Relaxed structures from a DFT study of the aqueous equilibrium [Cu(C2O4)(H2O)]⁻ ⇌ [Cu(C2O4)(OH)]²⁻ + H⁺; ligand, in any protonation state: oxalate

They can include metastable forms and fragments. Learned potentials proposed many of the starting structures.

A dissolved species (2 C, 1 Cu, 1 H and 5 O atoms, charge -2, singlet), relaxed in B3LYP-D4 in a continuum of water:
9
pbc="F F F"
Cu 0.216 1.041 -0.99
O 1.155 -0.528 -0.396
C 0.72 -1.296 0.529
O 1.313 -2.314 0.924
C -0.656 -0.909 1.197
O -1.076 -1.661 2.107
O -1.222 0.127 0.758
O -0.516 2.593 -1.72
H 0.066 2.947 -2.407

A dissolved species (2 C, 1 Cu, 1 H and 5 O atoms, charge -2, singlet), relaxed in B3LYP-D4 in a continuum of water:
9
pbc="F F F"
Cu -0.214 1.316 -1.298
O -0.537 -0.061 -0.05
C 0.389 -0.584 0.671
O 1.589 -0.259 0.663
C -0.081 -1.711 1.611
O -0.048 -2.879 1.144
O -0.443 -1.365 2.765
O 0.087 2.66 -2.528
H -0.741 2.883 -2.978

A dissolved species (2 C, 1 Cu, 1 H and 5 O atoms, charge -2, singlet), relaxed in B3LYP-D4 in a continuum of water:
9
pbc="F F F"
Cu 0.197 -1.053 1.133
O 0.17 -0.362 -1.234
C -0.147 0.856 -1.253
O -0.279 1.578 -2.269
C -0.405 1.54 0.145
O -0.709 2.744 0.178
O -0.286 0.805 1.185
O 0.635 -2.835 1.479
H 0.824 -3.274 0.636

A dissolved species (2 C, 1 Cu, 1 H and 5 O atoms, charge -2, singlet), relaxed in B3LYP-D4 in a continuum of water:
9
pbc="F F F"
Cu -1.012 -0.08 1.143
O 2.263 -0.205 -0.388
C 1.296 0.335 -0.985
O 1.172 1.551 -1.283
C 0.149 -0.599 -1.419
O -0.82 -0.781 -0.592
O 0.202 -1.135 -2.539
O -1.2 0.596 2.847
H -2.051 0.316 3.215

A dissolved species (2 C, 1 Cu, 1 H and 5 O atoms, charge -2, singlet), relaxed in B3LYP-D4 in a continuum of water:
9
pbc="F F F"
Cu 0.012 -1.028 -1.277
O 1.177 1.521 1.412
C 0.045 1.079 1.092
O -0.871 1.702 0.495
C -0.264 -0.38 1.495
O -0.284 -1.268 0.565
O -0.482 -0.637 2.692
O 0.284 -0.956 -3.1
H 0.382 -0.032 -3.375

A dissolved species with 12 outer waters (2 C, 1 Cu, 25 H and 17 O atoms, charge -2, singlet), relaxed in B3LYP-D4 in a continuum of water:
45
pbc="F F F"
Cu 0.333 1.089 -2.459
O 0.461 0.148 -0.83
C 1.348 0.397 0.06
O 2.223 1.275 -0.014
C 1.278 -0.498 1.309
O 2.064 -1.48 1.346
O 0.449 -0.169 2.196
O 0.191 1.997 -4.071
H -0.42 1.543 -4.672
O 2.535 2.454 -5.275
H 2.512 3.393 -5.51
H 1.654 2.282 -4.835
O 4.049 -1.724 -0.548
H 3.329 -1.634 0.121
H 4.512 -0.873 -0.512
O 1.055 -3.622 2.77
H 1.508 -2.897 2.278
H 0.543 -3.128 3.448
O -1.21 -3.939 1.162
H -1.194 -3.206 0.5
H -0.362 -3.866 1.663
O -2.817 -2.641 2.914
H -2.299 -3.22 2.29
H -3.494 -3.21 3.31
O -1.498 -1.835 -0.608
H -2.198 -1.378 -0.084
H -0.773 -1.176 -0.67
O -3.372 -0.619 1.055
H -2.824 0.152 1.334
H -3.27 -1.28 1.775
O -1.661 1.467 1.692
H -1.858 1.935 2.516
H -0.85 0.931 1.886
O -0.495 -1.772 4.254
H -0.136 -1.169 3.562
H -1.366 -2.053 3.897
O -0.557 4.504 -3.743
H -0.273 3.549 -3.89
H -0.417 4.944 -4.595
O 4.413 1.155 1.684
H 3.619 1.202 1.102
H 4.366 0.272 2.078
O -3.207 4.46 -3.018
H -3.626 3.776 -3.561
H -2.261 4.465 -3.309

A dissolved species with 12 outer waters (2 C, 1 Cu, 25 H and 17 O atoms, charge -2, singlet), relaxed in B3LYP-D4 in a continuum of water:
45
pbc="F F F"
Cu 0.436 2.503 -2.65
O 0.601 0.763 -1.843
C -0.162 0.379 -0.897
O -0.115 -0.751 -0.378
C -1.215 1.403 -0.348
O -1.901 1.015 0.633
O -1.287 2.512 -0.922
O 0.415 4.141 -3.553
H 0.932 4.131 -4.371
O -2.162 4.83 -3.748
H -2.542 4.47 -2.933
H -1.198 4.567 -3.708
O 2.903 -0.75 -2.201
H 2.799 -1.231 -3.035
H 2.062 -0.245 -2.096
O 0.125 -1.36 3.893
H 0.102 -2.248 4.281
H -0.682 -1.311 3.321
O 3.175 -2.579 -0.12
H 2.762 -2.103 0.639
H 3.122 -1.93 -0.863
O 1.795 -1.01 1.693
H 1.093 -0.878 1.024
H 1.3 -1.206 2.522
O 0.974 6.174 -1.933
H 0.778 5.412 -2.556
H 0.151 6.681 -1.902
O -1.327 -3.731 1.054
H -0.608 -3.664 0.377
H -0.934 -4.229 1.787
O 0.542 -3.335 -0.941
H 0.328 -2.374 -0.918
H 1.478 -3.343 -0.648
O -4.553 -0.767 2.95
H -3.629 -1.02 2.697
H -4.541 -0.717 3.918
O -4.329 1.785 1.708
H -4.495 0.942 2.182
H -3.455 1.634 1.281
O -1.987 -1.265 2.147
H -1.84 -0.527 1.504
H -1.778 -2.104 1.67
O 5.779 -3.255 0.425
H 4.847 -2.982 0.235
H 6.24 -2.427 0.623

A dissolved species with 12 outer waters (2 C, 1 Cu, 27 H and 18 O atoms, charge -2, singlet), relaxed in B3LYP-D4 in a continuum of water:
48
pbc="F F F"
Cu 1.089 0.149 2.251
O 0.05 1.443 1.351
C -0.436 1.297 0.176
O -1.14 2.153 -0.391
C -0.107 -0.004 -0.578
O 0.8 0.044 -1.435
O -0.795 -1.024 -0.273
O 2.059 -1.213 3.058
O 2.956 1.708 -1.01
H 2.609 -0.898 3.79
H 3.607 1.096 -0.586
H 2.161 1.152 -1.192
O 3.409 -2.175 1
H 3.966 -2.909 1.296
H 2.93 -1.85 1.823
O 4.774 0.022 0.165
H 4.31 -0.796 0.484
H 5.135 0.432 0.966
O 0.205 -3.043 3.552
H 0.026 -3.077 4.504
H 0.936 -2.364 3.448
O -5.087 2.847 -0.719
H -4.463 2.296 -1.259
H -5.673 2.209 -0.286
O -0.342 -3.347 -1.618
H -0.365 -4.05 -0.952
H -0.453 -2.504 -1.105
O -3.414 -1.197 -1.308
H -2.555 -1.141 -0.84
H -3.26 -1.899 -1.982
O -3.212 1.435 -2.128
H -3.337 0.477 -1.925
H -2.421 1.685 -1.602
O -3.02 3.723 1.006
H -3.797 3.458 0.466
H -2.281 3.223 0.599
O -1.875 -1.67 2.236
H -1.488 -1.389 1.38
H -1.153 -2.154 2.694
O 2.114 3.473 0.968
H 1.335 2.987 1.294
H 2.453 2.882 0.255
O -2.66 -3.219 -3.09
H -3.161 -4.041 -2.979
H -1.817 -3.363 -2.59
O 3.962 2.865 -3.286
H 3.832 3.817 -3.163
H 3.594 2.455 -2.464
